Relaxed structures: P63mc BeO(11-20) on F-43m GaN(110)

2 cells of BeO(11-20) on 3 of GaN(110), with [0001] along [001]; the film is strained by +3.0% and +2.4% in the plane and −0.9% along its normal. The learned potential PET-MAD placed the film on the substrate, for up to three pairs of terminations. DFT then relaxed up to 6 Å on each side of the interface, with the rest of the substrate held and the rest of the film rigid, and the same atoms of each slab alone.

The strained slab of P63mc BeO(11-20) alone (48 Be and 48 O atoms), relaxed in r2SCAN+rVV10:
96
Lattice="0 4.4965 0 -9.5386 0 0 0 0 28" pbc="T T F"
O -7.404 0.374 6.735
O -2.635 0.374 6.735
O -8.873 2.622 6.735
O -4.104 2.622 6.735
Be -8.75 1.104 6.903
Be -3.981 1.105 6.903
Be -7.527 3.353 6.902
Be -2.758 3.353 6.902
Be -6.533 0.975 7.947
Be -1.764 0.975 7.947
Be -4.975 3.224 7.947
Be -0.205 3.224 7.947
O -4.971 0.426 7.977
O -0.202 0.426 7.977
O -6.537 2.674 7.977
O -1.768 2.674 7.977
O -7.351 0.427 9.344
O -2.582 0.427 9.344
O -8.926 2.676 9.344
O -4.157 2.676 9.344
Be -8.932 0.982 9.356
Be -4.163 0.982 9.356
Be -7.345 3.23 9.356
Be -2.576 3.23 9.356
O -4.971 0.426 10.667
O -0.202 0.426 10.667
Be -6.549 0.98 10.664
Be -1.78 0.98 10.663
O -6.537 2.674 10.667
O -1.767 2.674 10.667
Be -4.958 3.229 10.663
Be -0.189 3.229 10.663
O -7.354 0.426 11.997
O -2.585 0.426 11.997
Be -8.931 0.982 11.997
Be -4.162 0.982 11.997
O -8.925 2.675 11.996
O -4.155 2.675 11.996
Be -7.343 3.23 11.997
Be -2.574 3.23 11.997
O -4.97 0.426 13.329
O -0.2 0.426 13.329
Be -6.546 0.982 13.329
Be -1.777 0.982 13.329
O -6.54 2.675 13.329
O -1.771 2.675 13.329
Be -4.958 3.23 13.329
Be -0.189 3.23 13.329
O -7.354 0.426 14.662
O -2.585 0.426 14.662
Be -8.931 0.982 14.662
Be -4.162 0.982 14.662
O -8.925 2.675 14.662
O -4.155 2.675 14.662
Be -7.343 3.23 14.662
Be -2.574 3.23 14.662
O -4.97 0.426 15.995
O -0.2 0.426 15.995
Be -6.546 0.982 15.995
Be -1.777 0.982 15.995
O -6.54 2.675 15.995
O -1.771 2.675 15.995
Be -4.958 3.23 15.995
Be -0.189 3.23 15.995
O -7.354 0.426 17.328
O -2.585 0.426 17.328
Be -8.931 0.982 17.328
Be -4.162 0.982 17.328
O -8.925 2.675 17.327
O -4.155 2.675 17.327
Be -7.343 3.23 17.328
Be -2.574 3.23 17.328
O -4.966 0.429 18.648
O -0.196 0.429 18.648
Be -6.546 0.985 18.633
Be -1.776 0.985 18.633
O -6.542 2.676 18.648
O -1.773 2.676 18.648
Be -4.962 3.234 18.634
Be -0.193 3.234 18.634
O -7.357 0.425 20.011
O -2.588 0.425 20.011
Be -8.919 0.977 20.037
Be -4.15 0.977 20.037
O -8.921 2.673 20.011
O -4.152 2.673 20.011
Be -7.359 3.226 20.037
Be -2.59 3.226 20.037
Be -6.365 1.102 21.082
Be -1.596 1.102 21.082
Be -5.143 3.35 21.083
Be -0.373 3.35 21.083
O -5.019 0.372 21.257
O -0.25 0.372 21.257
O -6.491 2.621 21.255
O -1.722 2.621 21.255
